Relaxed structures: F-43m SiC(110) on I-42d ZnGeP2(110)

6 cells of SiC(110) on 2 of ZnGeP2(110), with [1-1-1] along [1-10]; the film is strained by +1.9% and +0.2% in the plane and −0.1% along its normal. The learned potential PET-MAD placed the film on the substrate, for up to three pairs of terminations. DFT then relaxed up to 6 Å on each side of the interface, with the rest of the substrate held and the rest of the film rigid, and the same atoms of each slab alone.

The interface (72 C, 24 Ge, 48 P, 72 Si and 24 Zn atoms), relaxed in r2SCAN+rVV10:
240
Lattice="4.4856 6.2368 0 -8.6715 6.2368 0 0 0 53.76" pbc="T T F"
P -5.488 8.637 6.901
P 1.09 8.637 6.901
P -7.687 5.587 7.139
P -1.108 5.587 7.139
Zn -1.378 3.268 7.605
Ge -5.652 6.553 7.625
Ge 0.927 6.553 7.625
Zn -3.471 9.505 7.605
Zn -6.385 9.316 9.037
Zn 0.194 9.316 9.037
P -4.31 5.442 9.13
P 2.269 5.442 9.13
Ge -2.125 6.244 9.128
Ge 4.454 6.244 9.128
P 0.045 2.339 9.188
P -2.048 8.576 9.188
P -3.247 2.358 11.072
Ge -1.044 3.129 11.085
P -1.039 5.459 11.062
Zn -5.397 6.234 11.091
Zn 1.181 6.234 11.091
P -5.34 8.594 11.072
Ge -3.137 9.366 11.085
P -3.132 11.696 11.062
Zn 0 0 12.998
P 0.047 2.352 12.982
Ge -4.336 3.118 12.998
Ge 2.243 3.118 12.998
P -4.308 5.444 13.014
P 2.271 5.444 13.014
Zn -2.093 6.237 12.998
P -2.046 8.589 12.982
Zn -1.046 3.118 14.918
P -7.578 5.47 14.934
P -1 5.47 14.934
Ge -5.382 6.237 14.918
Ge 1.196 6.237 14.918
P -5.354 8.562 14.902
P 1.224 8.563 14.902
Zn -3.139 9.355 14.918
Ge 0 0 16.839
Zn -4.336 3.118 16.839
Zn 2.243 3.118 16.839
P -4.289 5.47 16.823
P 2.29 5.47 16.823
Ge -2.093 6.237 16.839
P 0.028 2.326 16.855
P -2.065 8.562 16.855
P -1.018 5.444 18.743
P -3.111 11.681 18.743
P -3.242 2.352 18.776
Ge -1.046 3.118 18.759
Zn -5.382 6.237 18.759
Zn 1.196 6.237 18.759
P -5.335 8.589 18.776
Ge -3.139 9.355 18.759
Zn 0 0 20.68
P 0.047 2.352 20.664
Ge -4.336 3.118 20.68
Ge 2.243 3.118 20.68
P -4.308 5.444 20.696
P 2.271 5.444 20.696
Zn -2.093 6.237 20.68
P -2.046 8.589 20.664
Zn -1.046 3.118 22.6
P -7.578 5.47 22.617
P -1 5.47 22.617
Ge -5.382 6.237 22.6
Ge 1.196 6.237 22.6
P -5.354 8.562 22.584
P 1.224 8.563 22.584
Zn -3.139 9.355 22.6
Zn -4.291 3.087 24.52
P -4.275 5.431 24.5
P 2.318 5.487 24.474
Ge -8.651 6.243 24.516
Ge -2.107 6.273 24.505
P -2.006 8.594 24.454
P 0.013 2.328 24.627
Zn 2.222 3.144 24.56
P -0.975 5.432 26.325
Ge -3.089 9.34 26.34
Zn 1.207 6.208 26.376
Zn -5.415 6.258 26.361
P -5.198 8.531 26.392
Ge -1.193 3.172 26.472
P 1.124 8.62 26.549
P -3.158 11.73 26.472
P -1.896 8.218 28.025
P 2.321 5.025 28.1
Ge -4.625 3.452 28.307
Zn 4.139 6.464 28.269
Zn -1.14 5.953 28.593
Ge -5.521 9.193 28.584
P -0.926 2.553 28.71
P -5.293 5.726 28.688
C 0.265 3.243 30.028
Si -2.79 4.907 30.041
Si 1.307 4.922 30.02
C -4.091 6.346 30.01
C 0.374 6.506 30.019
Si -3.014 8 29.984
C -3.988 9.584 29.978
C -3.881 3.322 30.093
C -8.196 6.464 30.109
Si -7.186 8.032 30.108
Si 1.556 7.993 30.093
Si -2.772 11.161 30.065
C 2.538 4.876 31.521
Si 3.731 6.417 31.535
C -1.814 7.99 31.499
Si -0.628 9.527 31.545
C -1.833 1.726 31.603
Si -0.764 3.298 31.612
C -6.178 4.828 31.599
C -1.774 4.887 31.626
Si -5.104 6.406 31.607
Si -0.694 6.462 31.555
C -6.103 8.012 31.628
Si -5.04 9.583 31.576
C -4.02 3.299 33.097
C 0.368 3.315 33.114
Si -2.904 4.866 33.116
Si 1.468 4.883 33.094
C -8.356 6.423 33.11
C -3.974 6.429 33.11
C 0.398 6.447 33.111
Si -7.243 7.987 33.126
Si -2.875 7.994 33.086
Si 1.528 7.971 33.123
C -3.929 9.566 33.105
Si -2.806 11.097 33.123
C -1.851 1.756 34.649
Si -0.741 3.313 34.65
C -6.186 4.873 34.65
C 2.574 4.879 34.635
Si -5.076 6.429 34.65
Si -0.697 6.429 34.644
Si 3.698 6.427 34.642
C -1.765 7.995 34.627
Si -0.638 9.543 34.639
Si -5.031 9.55 34.644
C -1.811 4.873 34.655
C -6.141 7.992 34.655
C -4.025 3.316 36.18
C 0.361 3.316 36.18
Si -2.909 4.87 36.181
Si 1.476 4.87 36.181
C -8.361 6.434 36.18
C -3.975 6.434 36.18
C 0.411 6.434 36.18
Si -7.245 7.988 36.181
Si -2.859 7.988 36.181
Si 1.526 7.988 36.181
C -3.925 9.553 36.18
Si -2.809 11.106 36.181
C -1.857 1.757 37.716
Si -0.741 3.31 37.717
C -6.193 4.875 37.716
C -1.807 4.875 37.716
C 2.579 4.875 37.716
Si -5.077 6.429 37.717
Si -0.691 6.429 37.717
Si 3.694 6.429 37.717
C -6.143 7.993 37.716
C -1.757 7.993 37.716
Si -5.027 9.547 37.717
Si -0.642 9.547 37.717
C -4.025 3.316 39.252
C 0.361 3.316 39.252
Si -2.909 4.87 39.252
Si 1.476 4.87 39.252
C -8.361 6.434 39.252
C -3.975 6.434 39.252
C 0.411 6.434 39.252
Si -7.245 7.988 39.252
Si -2.859 7.988 39.252
Si 1.526 7.988 39.252
C -3.925 9.553 39.252
Si -2.809 11.106 39.252
C -1.857 1.757 40.788
Si -0.741 3.31 40.788
C -6.193 4.875 40.788
C -1.807 4.875 40.788
C 2.579 4.875 40.788
Si -5.077 6.429 40.788
Si -0.691 6.429 40.788
Si 3.694 6.429 40.788
C -6.143 7.993 40.788
C -1.757 7.993 40.788
Si -5.027 9.547 40.788
Si -0.642 9.547 40.788
C -4.021 3.316 42.319
C 0.365 3.316 42.319
Si -2.908 4.869 42.322
Si 1.478 4.869 42.322
C -8.357 6.434 42.319
C -3.971 6.434 42.319
C 0.415 6.434 42.319
Si -7.243 7.987 42.322
Si -2.858 7.987 42.322
Si 1.528 7.987 42.322
C -3.921 9.553 42.319
Si -2.808 11.105 42.322
Si -0.744 3.309 43.833
Si -5.08 6.428 43.833
Si -0.694 6.428 43.833
Si 3.691 6.428 43.833
Si -5.03 9.546 43.833
Si -0.644 9.546 43.833
C -1.862 1.756 43.859
C -6.197 4.875 43.859
C -1.812 4.875 43.859
C 2.574 4.875 43.859
C -6.147 7.993 43.859
C -1.762 7.993 43.859
C -3.995 3.314 45.407
C 0.391 3.314 45.407
Si -2.909 4.868 45.438
Si 1.477 4.868 45.438
C -8.331 6.432 45.407
C -3.945 6.432 45.407
C 0.441 6.432 45.407
Si -7.245 7.986 45.438
Si -2.859 7.986 45.438
Si 1.526 7.986 45.438
C -3.895 9.551 45.407
Si -2.809 11.104 45.438
Si -0.968 3.305 46.662
Si -5.303 6.424 46.662
Si -0.917 6.424 46.662
Si 3.468 6.424 46.662
Si -5.253 9.542 46.662
Si -0.868 9.542 46.662
C -1.804 1.756 46.887
C -6.14 4.874 46.887
C -1.754 4.874 46.887
C 2.632 4.874 46.887
C -6.09 7.992 46.887
C -1.704 7.992 46.887

The strained slab of F-43m SiC(110) alone (72 C and 72 Si atoms), relaxed in r2SCAN+rVV10:
144
Lattice="4.4856 6.2368 0 -8.6715 6.2368 0 0 0 30.24" pbc="T T F"
C -3.961 3.322 6.702
C 0.425 3.323 6.702
C -8.297 6.44 6.702
C -3.911 6.441 6.702
C 0.474 6.441 6.702
C -3.862 9.559 6.702
Si 1.234 1.752 6.917
Si -3.101 4.871 6.917
Si 1.285 4.871 6.918
Si -3.051 7.989 6.917
Si 1.335 7.989 6.917
Si -3.001 11.107 6.918
C -1.812 1.759 8.191
Si -0.723 3.313 8.155
C -6.148 4.878 8.191
C -1.762 4.878 8.19
C 2.624 4.877 8.191
Si -5.059 6.432 8.154
Si -0.673 6.432 8.154
Si 3.713 6.431 8.154
C -6.098 7.996 8.19
C -1.712 7.997 8.19
Si -5.009 9.549 8.155
Si -0.623 9.55 8.155
C -4.02 3.317 9.744
C 0.365 3.317 9.744
C -8.356 6.436 9.743
C -3.97 6.435 9.743
C 0.415 6.434 9.743
C -3.919 9.553 9.744
Si -2.902 4.871 9.757
Si 1.484 4.87 9.757
Si -7.238 7.989 9.757
Si -2.852 7.989 9.757
Si 1.533 7.989 9.757
Si -2.803 11.108 9.757
C -1.839 1.758 11.28
Si -0.723 3.312 11.277
C -6.175 4.876 11.28
C -1.789 4.876 11.28
C 2.597 4.876 11.28
Si -5.059 6.43 11.277
Si -0.673 6.43 11.277
Si 3.712 6.43 11.277
C -6.125 7.995 11.28
C -1.739 7.995 11.28
Si -5.009 9.548 11.276
Si -0.623 9.548 11.277
C -4.011 3.317 12.816
C 0.375 3.318 12.816
Si -2.895 4.871 12.816
Si 1.491 4.871 12.816
C -8.346 6.436 12.816
C -3.961 6.436 12.816
C 0.425 6.436 12.816
Si -7.231 7.99 12.816
Si -2.845 7.99 12.816
Si 1.541 7.99 12.816
C -3.911 9.554 12.816
Si -2.795 11.108 12.816
C -1.843 1.758 14.352
Si -0.727 3.312 14.352
C -6.178 4.877 14.352
C -1.793 4.877 14.352
C 2.593 4.877 14.352
Si -5.063 6.43 14.352
Si -0.677 6.43 14.352
Si 3.709 6.43 14.352
C -6.129 7.995 14.352
C -1.743 7.995 14.352
Si -5.013 9.549 14.352
Si -0.627 9.549 14.352
C -4.011 3.317 15.888
C 0.375 3.318 15.888
Si -2.895 4.871 15.888
Si 1.491 4.871 15.888
C -8.346 6.436 15.888
C -3.961 6.436 15.888
C 0.425 6.436 15.888
Si -7.231 7.99 15.888
Si -2.845 7.99 15.888
Si 1.541 7.99 15.888
C -3.911 9.554 15.888
Si -2.795 11.108 15.888
C -1.843 1.758 17.424
Si -0.727 3.312 17.424
C -6.178 4.877 17.424
C -1.793 4.877 17.424
C 2.593 4.877 17.424
Si -5.063 6.43 17.424
Si -0.677 6.43 17.424
Si 3.709 6.43 17.424
C -6.129 7.995 17.424
C -1.743 7.995 17.424
Si -5.013 9.549 17.424
Si -0.627 9.549 17.424
C -4.006 3.317 18.955
C 0.379 3.317 18.955
Si -2.893 4.87 18.958
Si 1.493 4.87 18.958
C -8.342 6.436 18.955
C -3.957 6.436 18.955
C 0.429 6.436 18.955
Si -7.229 7.989 18.958
Si -2.843 7.989 18.958
Si 1.543 7.989 18.958
C -3.907 9.554 18.955
Si -2.793 11.107 18.958
C -1.847 1.758 20.495
Si -0.73 3.311 20.469
C -6.183 4.877 20.495
C -1.797 4.877 20.495
C 2.588 4.877 20.495
Si -5.066 6.429 20.469
Si -0.68 6.429 20.469
Si 3.706 6.429 20.469
C -6.133 7.995 20.495
C -1.747 7.995 20.495
Si -5.016 9.548 20.469
Si -0.63 9.548 20.469
C -3.981 3.316 22.043
C 0.405 3.316 22.043
C -8.317 6.434 22.043
C -3.931 6.434 22.043
C 0.455 6.434 22.043
C -3.881 9.553 22.043
Si -2.895 4.87 22.074
Si 1.491 4.87 22.074
Si -7.231 7.988 22.074
Si -2.845 7.988 22.074
Si 1.541 7.988 22.074
Si -2.795 11.106 22.074
Si -0.953 3.307 23.298
Si -5.289 6.426 23.298
Si -0.903 6.426 23.298
Si 3.482 6.426 23.298
Si -5.239 9.544 23.298
Si -0.853 9.544 23.298
C -1.79 1.757 23.523
C -6.125 4.876 23.523
C -1.74 4.876 23.523
C 2.646 4.876 23.523
C -6.075 7.994 23.523
C -1.69 7.994 23.523
